Relaxed structures from a DFT study of an O vacancy near the interface of HfO2/SiO2 on Si(001)

They can include metastable forms and reference structures, such as a clean host or a free molecule. Learned potentials proposed many of the starting structures, and made any amorphous part.

A periodic cell (H4Hf33O129Si122, charge +1, net moment 1 μB), relaxed in r2SCAN:
288
Lattice="10.8885 0 0 0 10.8885 0 1.0762 -0.3654 37.9438" pbc="T T T"
O 2.855 2.731 0.108
O 8.314 8.101 0.182
Si 4.031 3.858 0.291
Si 9.456 9.258 0.295
Si 1.6 1.728 0.404
Si 2.011 7.05 0.381
Si 4.107 9.387 0.415
Si 7.196 6.961 0.496
Si 7.506 1.79 0.592
Si 9.175 3.568 0.602
Si 2.828 0.05 1.607
Si 0.242 8.135 1.55
Si 8.478 0.011 1.733
Si 5.666 2.779 1.658
Si 3.026 5.459 1.725
Si 5.631 8.188 1.74
Si 0.104 2.756 1.838
Si 8.306 5.378 1.793
Si 4.264 1.374 2.977
Si 9.78 6.784 3
Si 1.531 9.528 2.994
Si 1.555 4.15 3.068
Si 4.342 6.799 3.13
Si 7.026 9.562 3.054
Si 9.789 1.292 3.193
Si 6.924 4.1 3.157
Si 5.621 0.021 4.384
Si 2.922 2.732 4.377
Si 8.346 2.702 4.434
Si 0.208 5.48 4.441
Si 2.909 8.185 4.382
Si 8.4 8.156 4.372
Si 5.643 5.46 4.535
Si 0.257 10.83 4.491
Si 1.602 1.363 5.79
Si 6.977 1.36 5.775
Si 4.247 4.074 5.801
Si 9.725 4.084 5.774
Si 1.563 6.842 5.776
Si 7.053 6.827 5.807
Si 4.277 9.536 5.763
Si 9.732 9.492 5.793
Si 8.357 -0.005 7.104
Si 0.204 2.719 7.127
Si 5.631 2.72 7.138
Si 2.904 5.468 7.127
Si 5.653 8.183 7.134
Si 2.944 0.007 7.163
Si 8.386 5.44 7.166
Si 0.202 8.153 7.162
Si 4.307 1.367 8.524
Si 9.708 1.354 8.475
Si 1.553 4.109 8.477
Si 6.99 4.072 8.502
Si 4.283 6.803 8.491
Si 9.739 6.801 8.533
Si 1.563 9.52 8.508
Si 7.02 9.546 8.488
Si 11.048 -0.023 9.833
Si 2.939 2.778 9.823
Si 5.686 0.007 9.866
Si 8.338 2.694 9.857
Si 5.633 5.438 9.858
Si 11.094 5.43 9.876
Si 2.942 8.166 9.869
Si 8.36 8.182 9.858
Si 1.551 1.385 11.075
Si 9.683 4.076 11.19
Si 1.574 6.796 11.226
Si 6.978 6.828 11.195
Si 4.351 9.521 11.209
Si 7.013 1.339 11.287
Si 4.292 4.094 11.263
Si 9.692 9.531 11.261
Si 2.965 0.09 12.393
Si 11.053 2.655 12.451
Si 8.335 5.482 12.53
Si 5.648 2.715 12.636
Si 2.947 5.485 12.624
Si 5.678 8.155 12.645
Si 11.091 8.159 12.567
Si 8.317 -0.055 12.702
Si 1.661 9.593 13.708
Si 1.514 4.025 13.766
Si 4.264 1.31 13.944
Si 9.762 1.321 13.933
Si 6.991 4.147 13.941
Si 9.709 6.81 13.929
Si 4.252 6.876 14.064
Si 6.998 9.459 14.172
Si 0.529 0.138 15.134
Si 2.59 2.469 15.111
Si 8.67 3.011 15.112
Si 10.897 5.184 15.092
Si 3.284 8.755 15.171
Si 5.086 10.386 15.231
Si 5.841 5.704 15.334
Si 8.212 7.802 15.483
O 1.555 1.311 15.641
O 9.78 4.096 15.674
O 7.024 6.729 15.807
H 0.727 5.828 16.216
O 7.946 2.314 16.395
O 3 3.24 16.488
O 11.137 10.13 16.491
H 5.329 -0.091 16.646
O 2.503 8.621 16.641
O 5.169 5.219 16.746
O 8.891 8.008 16.987
Si 1.254 9.277 17.452
Si 7.796 2.647 17.958
Si 2.477 3.373 18.01
O 0.998 4.059 18.094
O 11.269 8.108 18.145
O 6.39 3.411 18.208
Si 5.262 4.572 18.212
O 9.923 5.843 18.214
Si 9.803 7.447 18.204
O 9.169 3.366 18.439
O 1.825 10.213 18.645
O 7.581 1.236 18.692
O 2.286 1.932 18.707
O 3.757 4.141 18.699
Si 10.414 4.381 18.739
Si 2.902 0.472 19.055
O 5.846 5.598 19.342
O 9.145 7.865 19.67
O 6.532 9.945 19.765
Si 7.393 0.408 20.029
O 10.607 4.362 20.338
O 8.95 0.039 20.469
O 3.117 0.46 20.669
Si 6.283 5.232 20.867
O 7.742 4.629 21.144
O 3.922 8.236 21.099
Hf 5.809 8.714 21.101
O 6.774 1.192 21.304
Si 9.143 7.972 21.257
O 5.168 4.197 21.473
O 3.066 5.823 21.559
O 6.209 6.7 21.598
Si 9.617 -0.179 21.888
O 7.754 8.526 21.936
O 10.136 9.118 21.902
Hf 9.581 4.451 21.98
O 2.732 3.223 22.093
Si 3.736 4.48 22.123
O 9.375 6.64 22.131
Si 3.012 7.352 22.095
O 1.515 7.905 22.11
O 11.088 0.359 22.319
Hf 2.922 1.161 22.46
O 5.506 9.944 22.632
O 9.472 2.703 22.89
O 8.677 0.191 23.169
Hf 6.664 0.721 23.217
O 11.249 4.911 23.214
Hf 0.896 9.326 23.332
Hf 7.523 6.886 23.405
O 2.721 10.146 23.396
O 4.606 1.517 23.468
O 1.496 1.874 23.708
O 6.34 5.258 23.737
O 3.598 7.431 23.683
O 3.727 4.696 23.788
O 8.754 5.136 24.008
Hf 10.474 1.532 24.111
Hf 1.786 3.873 24.21
O 5.972 7.803 24.395
Hf 4.51 9.45 24.405
O 6.854 2.226 24.543
Hf 10.447 6.137 24.715
O 0.723 7.867 24.736
O 8.85 7.629 24.793
Hf 4.92 6.059 24.907
O 10.861 10.523 24.871
Hf 7.381 4.039 25.067
O 6.248 10.501 25.067
O 11.037 3.087 25.364
Hf 4.611 2.199 25.475
O 1.378 5.483 25.51
O 3.843 0.179 25.633
O 2.788 2.923 25.827
O 5.46 4.084 25.86
O 3.633 8.62 26.122
O 6.901 6.067 26.222
Hf 2.081 7.256 26.237
O 3.731 6.038 26.533
O 9.817 5.977 26.6
O 8.576 9.828 26.644
Hf 8.368 7.617 26.767
Hf 10.508 10.383 26.884
O 9.957 1.432 26.974
O 7.88 3.594 26.976
Hf 6.683 10.544 27.05
O 1.552 0.7 27.08
O 1.286 9.065 27.081
O 5.391 1.476 27.16
Hf 1.026 2.625 27.192
Hf 3.028 10.251 27.25
O 6.613 8.547 27.463
Hf 6.598 4.959 27.93
O 9.964 7.933 28.029
O 10.43 3.858 28.219
O 1.858 6.797 28.213
O 2.35 3.655 28.333
Hf 8.934 2.428 28.406
O 7.402 0.946 28.484
O 4.951 3.856 28.541
Hf 3.39 5.381 28.52
O 8.057 6.167 28.605
O 4.902 10.087 28.574
Hf 9.988 5.79 28.766
O 5.203 6.382 28.853
O 10.506 10.345 28.964
Hf 5.721 2.117 29.088
Hf 11.569 8.498 29.151
O 2.432 9.707 29.241
Hf 5.76 8.227 29.273
O 0.929 1.842 29.422
O 7.366 3.482 29.416
O 3.923 1.441 29.807
O 10.978 6.874 30.19
O 9.294 1.898 30.339
Hf 2.401 2.878 30.253
O 7.371 8.331 30.31
O 2.902 5.029 30.387
Hf 3.63 10.41 30.535
Hf 10.853 0.483 30.674
O 9.578 4.63 30.749
O 4.633 8.713 30.903
O 11.495 9.332 31.046
O 5.887 2.547 31.233
Hf 7.957 3.243 31.453
O 2.044 0.844 31.55
O 1.09 3.63 31.674
Si 7.664 8.444 31.897
Si 10.611 4.447 31.97
O 3.526 3.327 32.095
O 7.1 4.958 32.064
O 2.438 7.2 32.18
O 9.083 7.808 32.234
Hf 11.06 7.799 32.253
O 7.465 9.996 32.287
O 9.876 0.209 32.402
Si 4.889 2.584 32.525
Hf 2.551 5.165 32.474
O 7.747 1.726 32.692
O 11.272 5.747 32.658
O 6.454 7.612 32.705
O 3.179 9.824 32.651
O 4.329 1.067 32.841
O 4.727 5.935 32.912
Si 8.376 0.276 32.984
Si 2.794 0.473 32.991
Hf 4.061 7.946 32.955
O 9.752 3.554 33.059
Si 6.383 5.957 33.077
O 5.461 3.31 33.862
O 11.165 8.725 33.978
O 1.942 0.801 34.276
O 2.47 5.213 34.424
O 7.17 5.88 34.497
O 8.185 0.037 34.587
Si 9.966 3.414 34.737
O 3.419 7.628 34.789
O 11.504 2.881 35.053
O 8.783 2.473 35.262
O 3.482 2.552 35.301
O 9.602 4.896 35.254
O 9.261 7.451 35.264
Si 1.956 1.962 35.435
Si 5.107 2.812 35.398
Si 10.746 8.135 35.417
Si 8.467 6.055 35.483
Si 2.455 6.46 35.453
Si 7.781 1.229 35.603
O 6.174 1.574 35.558
O 11.834 6.978 35.728
O 5.428 3.83 36.625
O 10.81 9.22 36.64
O 1.87 1.256 36.884
O 2.89 5.895 36.905
O 7.848 5.978 36.976
O 8.139 0.768 37.091
H 5.834 9.588 37.144
H 10.715 3.615 37.203
O 4.095 7.892 37.876

A periodic cell (H4Hf33O129Si122, charge +1, net moment 1 μB), relaxed in r2SCAN:
288
Lattice="10.8885 0 0 0 10.8885 0 1.0762 -0.3654 37.9438" pbc="T T T"
O 2.885 2.716 0.083
O 8.346 8.09 0.168
Si 4.059 3.844 0.265
Si 9.485 9.248 0.279
Si 1.629 1.712 0.374
Si 2.032 7.028 0.381
Si 4.131 9.364 0.4
Si 7.233 6.944 0.477
Si 7.537 1.777 0.566
Si 9.207 3.553 0.583
Si 0.266 8.122 1.541
Si 2.853 0.032 1.586
Si 5.693 2.761 1.632
Si 8.5 -0.004 1.714
Si 3.053 5.436 1.714
Si 5.659 8.166 1.72
Si 0.133 2.734 1.816
Si 8.336 5.359 1.778
Si 4.291 1.356 2.957
Si 9.805 6.766 2.988
Si 1.557 9.513 2.98
Si 7.051 9.542 3.036
Si 1.58 4.126 3.053
Si 6.949 4.08 3.137
Si 4.37 6.779 3.114
Si 9.813 1.274 3.174
Si 5.644 0 4.366
Si 2.946 2.71 4.362
Si 8.37 2.681 4.417
Si 0.233 5.458 4.426
Si 8.422 8.136 4.358
Si 2.935 8.165 4.365
Si 5.668 5.438 4.519
Si 0.279 10.811 4.476
Si 4.301 9.515 5.748
Si 1.624 1.342 5.776
Si 7 1.337 5.759
Si 4.269 4.053 5.786
Si 9.747 4.062 5.76
Si 1.588 6.82 5.761
Si 7.075 6.806 5.793
Si 9.755 9.471 5.779
Si 2.964 -0.017 7.148
Si 8.378 -0.03 7.092
Si 0.224 2.696 7.115
Si 5.651 2.696 7.122
Si 2.926 5.446 7.116
Si 0.225 8.129 7.147
Si 5.674 8.16 7.122
Si 8.406 5.416 7.152
Si 4.328 1.343 8.51
Si 9.727 1.329 8.465
Si 7.008 4.048 8.487
Si 1.573 4.086 8.465
Si 4.304 6.781 8.482
Si 9.761 6.776 8.518
Si 1.584 9.497 8.495
Si 7.041 9.52 8.478
Si 11.067 -0.051 9.823
Si 8.35 2.667 9.843
Si 2.958 2.751 9.809
Si 5.653 5.411 9.85
Si 8.381 8.153 9.847
Si 5.705 -0.018 9.855
Si 11.11 5.405 9.865
Si 2.962 8.147 9.859
Si 1.57 1.358 11.065
Si 9.692 4.048 11.175
Si 1.59 6.777 11.21
Si 7.002 6.798 11.188
Si 4.371 9.502 11.204
Si 7.027 1.312 11.281
Si 4.31 4.063 11.251
Si 9.709 9.502 11.253
Si 2.986 0.074 12.393
Si 11.056 2.622 12.431
Si 8.351 5.447 12.531
Si 5.659 2.684 12.635
Si 2.959 5.459 12.6
Si 5.703 8.129 12.633
Si 11.109 8.133 12.561
Si 8.331 -0.088 12.695
Si 1.512 4.003 13.728
Si 1.684 9.569 13.699
Si 9.78 1.282 13.925
Si 7.005 4.107 13.945
Si 9.736 6.772 13.925
Si 4.275 1.292 13.963
Si 4.274 6.841 14.034
Si 7.018 9.427 14.175
Si 0.557 0.111 15.133
Si 2.581 2.475 15.096
Si 8.682 2.961 15.114
Si 10.907 5.136 15.097
Si 3.306 8.707 15.145
Si 5.098 10.351 15.232
Si 5.849 5.675 15.324
Si 8.241 7.753 15.479
O 1.556 1.31 15.633
O 9.787 4.051 15.675
O 7.036 6.697 15.789
H 0.726 5.745 16.25
O 7.974 2.25 16.401
O 2.907 3.352 16.435
O 11.182 10.098 16.495
H 5.342 -0.142 16.65
O 2.512 8.518 16.6
O 5.165 5.228 16.743
O 8.934 7.898 16.985
Si 1.296 9.205 17.427
Si 7.778 2.605 17.954
Si 2.489 3.351 17.993
O 11.301 8.052 18.138
O 6.381 3.396 18.156
Si 5.261 4.559 18.199
Si 9.834 7.395 18.234
O 0.988 3.947 18.257
O 9.966 5.795 18.385
O 2.517 1.827 18.511
O 9.142 3.324 18.462
O 1.962 10.12 18.587
O 7.506 1.21 18.701
O 3.753 4.137 18.681
Si 10.392 4.294 18.865
O 5.853 5.557 19.349
Si 1.834 0.646 19.374
O 9.15 7.927 19.65
O 6.4 9.978 19.843
Si 7.281 0.438 20.068
O 8.825 0.075 20.543
O 10.499 4.181 20.478
O 2.678 0.567 20.765
Si 6.245 5.203 20.89
O 7.688 4.569 21.209
Si 9.102 7.999 21.236
Hf 5.743 8.692 21.165
O 6.675 1.28 21.315
O 3.852 8.254 21.385
O 5.091 4.19 21.465
O 6.185 6.679 21.594
O 3.013 5.84 21.712
O 7.707 8.529 21.926
O 10.059 9.175 21.915
Si 9.47 -0.132 21.977
Hf 9.488 4.457 22.119
O 9.322 6.632 22.059
O 2.628 3.272 22.196
Si 3.703 4.473 22.196
O 1.366 7.838 22.226
Si 2.878 7.344 22.29
O 10.885 0.489 22.447
Hf 2.753 1.199 22.587
O 5.466 9.986 22.657
O 8.497 0.189 23.235
Hf 6.527 0.765 23.212
O 11.19 4.914 23.262
O 2.6 10.1 23.313
O 4.53 1.623 23.416
O 9.053 2.877 23.446
Hf 7.512 6.908 23.425
Hf 0.76 9.375 23.352
O 6.381 5.194 23.712
O 1.344 1.937 23.824
O 3.771 4.668 23.854
O 3.391 7.435 23.931
O 8.763 5.299 24.052
Hf 1.768 3.935 24.269
O 5.877 7.78 24.286
Hf 10.343 1.605 24.394
Hf 4.388 9.446 24.374
O 6.666 2.115 24.712
Hf 10.481 6.221 24.769
O 8.839 7.717 24.79
O 11.575 7.971 24.81
Hf 7.477 3.929 24.919
Hf 4.986 6 24.95
O 10.772 10.537 24.893
O 6.033 10.487 25.146
O 3.536 0.295 25.334
Hf 4.579 2.175 25.478
O 11.039 3.263 25.469
O 1.447 5.614 25.499
O 2.793 3.006 25.864
O 5.547 4.066 25.91
O 6.889 6.139 26.153
Hf 2.206 7.407 26.174
O 3.757 8.827 26.253
O 9.849 6.047 26.628
O 3.815 6.127 26.556
O 8.473 9.835 26.648
O 9.83 1.431 26.728
O 7.984 3.686 26.849
Hf 8.344 7.648 26.766
Hf 10.431 10.328 26.886
O 1.41 0.812 27.012
O 1.34 9.191 27.025
Hf 6.58 10.467 27.081
Hf 2.993 10.557 27.138
Hf 1.047 2.755 27.241
O 4.876 1.15 27.257
O 6.556 8.497 27.505
Hf 6.586 4.934 27.809
O 10.014 8.099 27.94
O 7.299 1.118 28.193
O 10.406 3.894 28.208
O 1.974 6.938 28.178
Hf 8.906 2.444 28.27
O 2.352 3.781 28.351
O 4.944 3.804 28.452
Hf 3.431 5.483 28.535
O 8.055 6.209 28.525
Hf 9.975 5.829 28.749
O 5.286 6.32 28.874
O 10.57 10.443 28.928
Hf 5.659 2.091 29.071
Hf 11.677 8.563 29.079
O 2.616 9.783 29.13
O 5.355 10.2 29.068
O 7.373 3.499 29.314
O 0.958 1.926 29.384
Hf 5.896 8.159 29.398
O 3.881 1.479 29.823
O 11.01 6.945 30.105
O 9.281 1.901 30.215
Hf 2.435 2.933 30.25
O 2.966 5.085 30.405
O 7.525 8.223 30.379
Hf 3.81 10.368 30.504
Hf 10.911 0.546 30.641
O 9.598 4.667 30.719
O 4.611 8.527 30.917
O 11.594 9.38 30.975
O 5.892 2.573 31.163
Hf 7.977 3.26 31.351
O 2.045 0.873 31.533
O 1.109 3.668 31.658
Si 10.626 4.486 31.948
O 7.12 4.958 32.024
Si 7.762 8.423 31.965
O 3.548 3.35 32.094
O 2.454 7.216 32.224
Hf 11.163 7.856 32.221
O 9.908 0.242 32.343
O 9.189 7.826 32.313
O 7.514 9.989 32.267
Si 4.916 2.597 32.483
Hf 2.565 5.18 32.479
O 7.77 1.742 32.597
O 11.294 5.791 32.614
O 3.257 9.83 32.617
O 4.369 1.072 32.766
O 6.534 7.608 32.753
Si 8.407 0.304 32.928
Si 2.827 0.477 32.932
O 4.773 5.944 32.929
O 9.782 3.575 33.029
Hf 4.098 7.944 32.981
Si 6.43 5.944 33.073
O 5.503 3.301 33.825
O 11.238 8.739 33.969
O 2.006 0.781 34.246
O 2.483 5.209 34.425
O 8.229 0.075 34.532
O 7.239 5.828 34.478
Si 10.011 3.419 34.703
O 3.448 7.617 34.816
O 11.54 2.858 35.012
O 8.808 2.499 35.225
O 9.682 4.902 35.238
O 9.3 7.456 35.244
O 3.52 2.548 35.267
Si 1.997 1.945 35.399
Si 5.143 2.809 35.365
Si 10.785 8.141 35.398
O 6.212 1.575 35.529
Si 8.53 6.045 35.463
Si 2.477 6.452 35.463
Si 7.821 1.246 35.569
O 11.859 6.979 35.731
O 5.455 3.823 36.599
O 10.837 9.223 36.626
O 1.907 1.245 36.852
O 2.9 5.868 36.91
O 7.902 5.961 36.953
O 8.188 0.771 37.051
H 5.853 9.561 37.125
H 10.746 3.594 37.182
O 4.117 7.866 37.869

A periodic cell (H4Hf33O129Si122, charge +2), relaxed in r2SCAN:
288
Lattice="10.8885 0 0 0 10.8885 0 1.0762 -0.3654 37.9438" pbc="T T T"
O 2.853 2.736 0.103
O 8.313 8.103 0.178
Si 4.028 3.863 0.292
Si 9.451 9.263 0.3
Si 1.598 1.733 0.405
Si 2.006 7.054 0.389
Si 4.102 9.39 0.409
Si 7.194 6.966 0.497
Si 7.504 1.795 0.596
Si 9.172 3.572 0.6
Si 2.826 0.053 1.602
Si 0.238 8.141 1.553
Si 8.474 0.015 1.735
Si 5.663 2.783 1.657
Si 3.023 5.463 1.726
Si 5.627 8.194 1.735
Si 0.101 2.762 1.836
Si 8.304 5.381 1.79
Si 4.261 1.377 2.973
Si 9.777 6.787 2.997
Si 1.529 9.534 2.991
Si 1.551 4.154 3.065
Si 4.342 6.804 3.126
Si 7.022 9.565 3.051
Si 9.787 1.297 3.19
Si 6.922 4.105 3.154
Si 5.617 0.024 4.378
Si 2.918 2.735 4.371
Si 8.344 2.705 4.429
Si 0.205 5.484 4.436
Si 2.907 8.189 4.375
Si 8.396 8.16 4.367
Si 5.641 5.464 4.529
Si 0.255 10.834 4.486
Si 1.6 1.367 5.783
Si 6.974 1.363 5.767
Si 4.244 4.077 5.792
Si 9.722 4.087 5.767
Si 1.562 6.845 5.768
Si 7.05 6.831 5.801
Si 4.274 9.539 5.755
Si 9.73 9.496 5.784
Si 8.354 -0.003 7.094
Si 5.628 2.723 7.126
Si 11.089 2.721 7.118
Si 2.901 5.471 7.117
Si 5.65 8.186 7.125
Si 2.941 0.009 7.153
Si 8.383 5.442 7.156
Si 11.088 8.156 7.151
Si 4.306 1.368 8.51
Si 9.704 1.356 8.464
Si 1.55 4.112 8.465
Si 6.986 4.075 8.489
Si 4.281 6.805 8.48
Si 9.738 6.803 8.52
Si 1.56 9.522 8.496
Si 7.018 9.547 8.477
Si 11.042 -0.024 9.819
Si 8.332 2.696 9.842
Si 2.939 2.78 9.805
Si 5.632 5.441 9.848
Si 8.358 8.181 9.844
Si 5.686 0.01 9.852
Si 11.09 5.434 9.863
Si 2.939 8.169 9.854
Si 1.548 1.387 11.052
Si 4.292 4.09 11.245
Si 9.672 4.082 11.172
Si 1.569 6.801 11.209
Si 6.981 6.827 11.184
Si 4.352 9.522 11.191
Si 9.686 9.531 11.248
Si 7.011 1.341 11.275
Si 2.965 0.095 12.366
Si 11.043 2.656 12.419
Si 8.331 5.481 12.528
Si 5.65 2.718 12.624
Si 2.944 5.482 12.595
Si 5.682 8.158 12.628
Si 11.082 8.159 12.553
Si 8.312 -0.057 12.691
Si 1.495 4.032 13.727
Si 1.661 9.596 13.677
Si 4.262 1.311 13.923
Si 9.761 1.325 13.909
Si 6.993 4.139 13.942
Si 9.707 6.813 13.927
Si 4.262 6.858 14.029
Si 6.994 9.463 14.168
Si 0.54 0.155 15.095
Si 2.578 2.479 15.055
Si 8.675 3.003 15.108
Si 10.891 5.178 15.08
Si 3.29 8.73 15.108
Si 5.067 10.381 15.214
Si 5.844 5.702 15.325
Si 8.205 7.803 15.477
O 1.56 1.323 15.643
O 9.784 4.088 15.68
O 7.021 6.73 15.811
H 0.734 5.803 16.211
O 7.973 2.288 16.4
O 2.987 3.301 16.42
O 11.146 10.14 16.47
H 5.273 -0.108 16.645
O 2.489 8.549 16.583
O 5.169 5.231 16.747
O 8.882 8.004 16.994
Si 1.233 9.198 17.345
Si 2.493 3.444 17.93
Si 7.806 2.634 17.954
O 1 4.033 18.121
O 11.256 8.105 18.139
O 6.397 3.401 18.188
Si 5.287 4.575 18.203
O 9.927 5.841 18.235
Si 9.781 7.442 18.212
O 9.178 3.355 18.448
O 2.361 1.907 18.539
O 1.905 10.135 18.55
O 7.584 1.238 18.716
O 3.769 4.124 18.679
Si 10.406 4.379 18.759
Si 2.437 0.53 19.23
O 5.859 5.581 19.351
O 9.153 7.878 19.683
O 6.521 9.964 19.788
Si 7.401 0.417 20.059
O 10.616 4.346 20.352
O 8.962 0.049 20.494
O 3.013 0.456 20.667
Si 6.293 5.221 20.881
O 3.933 8.232 21.074
Hf 5.821 8.711 21.121
O 7.749 4.608 21.156
O 6.781 1.197 21.333
Si 9.147 7.977 21.274
O 5.164 4.196 21.479
O 3.062 5.818 21.548
O 6.23 6.696 21.598
Si 9.628 -0.169 21.919
O 10.142 9.124 21.921
Hf 9.589 4.442 22.003
O 7.762 8.537 21.956
O 2.739 3.2 22.072
Si 3.726 4.474 22.123
O 9.375 6.638 22.133
Si 3.023 7.351 22.081
O 1.531 7.923 22.091
O 11.108 0.37 22.323
Hf 2.921 1.171 22.552
O 5.489 9.957 22.633
O 9.516 2.687 22.897
O 8.689 0.194 23.199
O 11.257 4.912 23.231
Hf 6.68 0.715 23.252
Hf 7.529 6.883 23.421
Hf 0.901 9.308 23.353
O 2.726 10.145 23.4
O 4.605 1.536 23.494
O 6.343 5.26 23.74
O 3.619 7.432 23.66
O 1.525 1.867 23.766
O 3.713 4.696 23.784
O 8.758 5.126 24.013
Hf 10.482 1.532 24.163
Hf 1.785 3.893 24.258
O 5.979 7.803 24.404
Hf 4.521 9.439 24.423
O 6.872 2.224 24.555
Hf 10.44 6.131 24.742
O 0.736 7.85 24.74
O 8.858 7.62 24.806
Hf 4.92 6.055 24.912
O 10.872 10.511 24.874
Hf 7.379 4.044 25.087
O 6.254 10.493 25.073
O 11.041 3.094 25.387
Hf 4.61 2.206 25.512
O 1.377 5.478 25.54
O 3.848 0.173 25.636
O 5.45 4.083 25.847
O 2.793 2.931 25.858
O 3.631 8.613 26.121
O 6.905 6.055 26.23
Hf 2.085 7.252 26.266
O 3.734 6.035 26.537
O 9.815 5.967 26.618
O 8.574 9.821 26.652
Hf 8.37 7.616 26.79
Hf 10.505 10.372 26.903
O 9.949 1.423 26.958
O 7.874 3.59 26.987
O 1.553 0.696 27.081
O 1.29 9.062 27.088
Hf 6.679 10.538 27.071
O 5.394 1.471 27.176
Hf 1.03 2.619 27.233
Hf 3.029 10.249 27.259
O 6.614 8.539 27.471
Hf 6.609 4.965 27.958
O 9.975 7.935 28.031
O 10.426 3.85 28.229
O 1.878 6.803 28.235
Hf 8.933 2.417 28.415
O 2.355 3.658 28.35
O 7.4 0.938 28.499
O 4.96 3.854 28.542
Hf 3.402 5.379 28.54
O 8.063 6.179 28.62
O 4.908 10.083 28.562
Hf 9.991 5.782 28.794
O 5.213 6.38 28.864
O 10.509 10.349 28.97
Hf 5.726 2.12 29.111
Hf 11.576 8.498 29.167
O 2.438 9.711 29.246
Hf 5.758 8.23 29.287
O 0.935 1.84 29.418
O 7.376 3.483 29.424
O 3.926 1.44 29.814
O 10.988 6.872 30.195
O 9.302 1.901 30.343
Hf 2.401 2.879 30.273
O 7.374 8.339 30.312
O 2.915 5.026 30.4
Hf 3.625 10.415 30.554
Hf 10.856 0.485 30.689
O 9.582 4.639 30.751
O 4.634 8.724 30.909
O 11.495 9.335 31.053
O 5.885 2.552 31.239
Hf 7.962 3.247 31.471
O 2.038 0.852 31.556
O 1.087 3.635 31.677
Si 7.666 8.445 31.902
Si 10.611 4.455 31.978
O 3.523 3.325 32.106
O 7.094 4.961 32.062
O 2.44 7.204 32.189
O 9.086 7.806 32.23
Hf 11.062 7.804 32.273
O 7.468 9.995 32.292
O 9.875 0.211 32.407
Si 4.888 2.583 32.534
Hf 2.555 5.169 32.493
O 7.744 1.723 32.691
O 11.273 5.753 32.667
O 6.453 7.612 32.703
O 3.167 9.826 32.653
O 4.327 1.062 32.834
O 4.723 5.938 32.919
Si 8.374 0.275 32.993
Si 2.789 0.476 33.001
Hf 4.06 7.95 32.973
O 9.743 3.56 33.058
Si 6.381 5.959 33.081
O 5.463 3.309 33.866
O 11.159 8.738 33.985
O 1.936 0.804 34.281
O 2.467 5.216 34.435
O 7.169 5.882 34.497
O 8.181 0.039 34.592
Si 9.961 3.418 34.742
O 3.415 7.63 34.798
O 11.5 2.886 35.047
O 8.775 2.476 35.258
O 3.478 2.555 35.295
O 9.6 4.902 35.251
O 9.256 7.457 35.26
Si 1.951 1.969 35.44
Si 5.104 2.813 35.406
Si 10.738 8.143 35.426
Si 8.465 6.06 35.486
Si 2.448 6.464 35.467
Si 7.776 1.231 35.609
O 6.169 1.574 35.561
O 11.826 6.983 35.725
O 5.425 3.836 36.625
O 10.807 9.229 36.644
O 1.865 1.263 36.886
O 2.878 5.896 36.915
O 7.845 5.982 36.976
O 8.139 0.772 37.094
H 5.824 9.588 37.136
H 10.71 3.615 37.199
O 4.088 7.894 37.874
